Relaxed structures from a DFT study of CH3CO adsorbed on Rh(111)

They can include metastable forms and reference structures, such as a clean host or a free molecule. Learned potentials proposed many of the starting structures, and made any amorphous part.

A slab (C2H3ORh64), relaxed in rev-vdW-DF2 with the first 32 atoms held:
70
Lattice="10.7803 0 0 -5.3901 9.336 0 0 0 25" pbc="T T F"
Rh 0 1.556 6
Rh 2.695 1.556 6
Rh 5.39 1.556 6
Rh 8.085 1.556 6
Rh -1.347 3.89 6
Rh 1.347 3.89 6
Rh 4.043 3.89 6
Rh 6.738 3.89 6
Rh -2.695 6.224 6
Rh 0 6.224 6
Rh 2.695 6.224 6
Rh 5.39 6.224 6
Rh -4.043 8.558 6
Rh -1.348 8.558 6
Rh 1.348 8.558 6
Rh 4.043 8.558 6
Rh 1.347 0.778 8.2
Rh 4.043 0.778 8.2
Rh 6.738 0.778 8.2
Rh 9.433 0.778 8.2
Rh 0 3.112 8.2
Rh 2.695 3.112 8.2
Rh 5.39 3.112 8.2
Rh 8.085 3.112 8.2
Rh -1.347 5.446 8.2
Rh 1.347 5.446 8.2
Rh 4.043 5.446 8.2
Rh 6.738 5.446 8.2
Rh -2.695 7.78 8.2
Rh 0 7.78 8.2
Rh 2.695 7.78 8.2
Rh 5.39 7.78 8.2
Rh 2.689 0 10.363
Rh 5.384 0 10.363
Rh 8.079 0.003 10.362
Rh 10.775 0 10.367
Rh 1.339 2.337 10.363
Rh 4.04 2.337 10.364
Rh 6.738 2.34 10.365
Rh 9.424 2.341 10.363
Rh -0.01 4.669 10.362
Rh 2.69 4.668 10.37
Rh 5.391 4.671 10.362
Rh 8.079 4.66 10.37
Rh -4.033 6.991 10.386
Rh -1.366 6.991 10.387
Rh 1.335 6.998 10.363
Rh 4.045 6.998 10.361
Rh 8.078 1.52 12.518
Rh -0.008 1.558 12.533
Rh 2.687 1.565 12.528
Rh 5.377 1.559 12.533
Rh 1.328 3.889 12.532
Rh 4.047 3.887 12.531
Rh 0.013 6.234 12.526
Rh 2.686 6.221 12.529
Rh 5.358 6.236 12.527
Rh -4.059 8.586 12.53
Rh -1.347 8.581 12.529
Rh 1.341 8.554 12.527
Rh 4.03 8.556 12.527
Rh -1.355 3.874 12.63
Rh 6.731 3.873 12.632
Rh -2.705 6.271 12.589
C 8.083 4.228 14.212
O -2.708 5.493 14.493
H 8.109 2.24 15.091
C 8.082 3.293 15.402
H -1.817 3.509 16.028
H 7.173 3.471 15.999

A slab (C2H3ORh64), relaxed in rev-vdW-DF2 with the first 32 atoms held:
70
Lattice="10.7803 0 0 -5.3901 9.336 0 0 0 25" pbc="T T F"
Rh 0 1.556 6
Rh 2.695 1.556 6
Rh 5.39 1.556 6
Rh 8.085 1.556 6
Rh -1.347 3.89 6
Rh 1.347 3.89 6
Rh 4.043 3.89 6
Rh 6.738 3.89 6
Rh -2.695 6.224 6
Rh 0 6.224 6
Rh 2.695 6.224 6
Rh 5.39 6.224 6
Rh -4.043 8.558 6
Rh -1.348 8.558 6
Rh 1.348 8.558 6
Rh 4.043 8.558 6
Rh 1.347 0.778 8.2
Rh 4.043 0.778 8.2
Rh 6.738 0.778 8.2
Rh 9.433 0.778 8.2
Rh 0 3.112 8.2
Rh 2.695 3.112 8.2
Rh 5.39 3.112 8.2
Rh 8.085 3.112 8.2
Rh -1.347 5.446 8.2
Rh 1.347 5.446 8.2
Rh 4.043 5.446 8.2
Rh 6.738 5.446 8.2
Rh -2.695 7.78 8.2
Rh 0 7.78 8.2
Rh 2.695 7.78 8.2
Rh 5.39 7.78 8.2
Rh -0.009 0.016 10.377
Rh 2.688 0.005 10.365
Rh 5.39 0.005 10.367
Rh 8.083 0.014 10.371
Rh 1.322 2.326 10.399
Rh 4.039 2.336 10.37
Rh 6.741 2.334 10.372
Rh 9.419 2.335 10.371
Rh -0.005 4.665 10.365
Rh 2.69 4.665 10.363
Rh 5.388 4.664 10.364
Rh 8.082 4.667 10.36
Rh -1.352 7.007 10.363
Rh 1.345 7.01 10.365
Rh 4.036 7.012 10.362
Rh 6.73 7.008 10.364
Rh 2.707 1.559 12.533
Rh 5.393 1.557 12.534
Rh -1.358 3.937 12.517
Rh 1.351 3.904 12.527
Rh 4.039 3.895 12.533
Rh 6.726 3.903 12.529
Rh -2.705 6.233 12.527
Rh -0.001 6.233 12.531
Rh 2.689 6.223 12.529
Rh 5.383 6.224 12.529
Rh -4.038 8.549 12.53
Rh 4.037 8.524 12.516
Rh -1.352 8.561 12.531
Rh 1.335 8.557 12.534
Rh 0.005 1.562 12.612
Rh 8.093 1.559 12.693
C 8.836 1.569 14.493
O -0.694 1.565 14.621
H 7.121 0.928 15.614
C 7.974 1.61 15.723
H 7.566 2.629 15.82
H 8.567 1.363 16.616

A slab (C2H3ORh64), relaxed in rev-vdW-DF2 with the first 32 atoms held:
70
Lattice="10.7803 0 0 -5.3901 9.336 0 0 0 25" pbc="T T F"
Rh 0 1.556 6
Rh 2.695 1.556 6
Rh 5.39 1.556 6
Rh 8.085 1.556 6
Rh -1.347 3.89 6
Rh 1.347 3.89 6
Rh 4.043 3.89 6
Rh 6.738 3.89 6
Rh -2.695 6.224 6
Rh 0 6.224 6
Rh 2.695 6.224 6
Rh 5.39 6.224 6
Rh -4.043 8.558 6
Rh -1.348 8.558 6
Rh 1.348 8.558 6
Rh 4.043 8.558 6
Rh 1.347 0.778 8.2
Rh 4.043 0.778 8.2
Rh 6.738 0.778 8.2
Rh 9.433 0.778 8.2
Rh 0 3.112 8.2
Rh 2.695 3.112 8.2
Rh 5.39 3.112 8.2
Rh 8.085 3.112 8.2
Rh -1.347 5.446 8.2
Rh 1.347 5.446 8.2
Rh 4.043 5.446 8.2
Rh 6.738 5.446 8.2
Rh -2.695 7.78 8.2
Rh 0 7.78 8.2
Rh 2.695 7.78 8.2
Rh 5.39 7.78 8.2
Rh 2.689 0.001 10.365
Rh 5.382 0.001 10.363
Rh 8.085 0.01 10.364
Rh 10.776 0.006 10.37
Rh -1.353 2.347 10.372
Rh 1.337 2.341 10.365
Rh 4.035 2.338 10.364
Rh 6.737 2.339 10.361
Rh -0.016 4.667 10.37
Rh 2.684 4.672 10.366
Rh 5.39 4.673 10.363
Rh 8.084 4.666 10.371
Rh -4.029 6.993 10.4
Rh -1.361 6.995 10.38
Rh 1.336 7.002 10.363
Rh 4.044 7.008 10.362
Rh -0.011 1.573 12.534
Rh 2.686 1.564 12.531
Rh 5.379 1.556 12.53
Rh 8.072 1.558 12.528
Rh 1.348 3.894 12.535
Rh 4.029 3.894 12.529
Rh 6.692 3.879 12.517
Rh 0.027 6.248 12.517
Rh 2.69 6.233 12.528
Rh 5.362 6.234 12.53
Rh -4.059 8.582 12.533
Rh -1.352 8.578 12.528
Rh 1.344 8.568 12.529
Rh 4.032 8.568 12.532
Rh -2.71 6.239 12.61
Rh -1.362 3.91 12.691
C -1.764 4.542 14.491
O -2.38 5.63 14.621
H -0.349 3.401 15.631
C -1.38 3.768 15.721
H 8.746 2.884 15.79
H -1.501 4.39 16.62
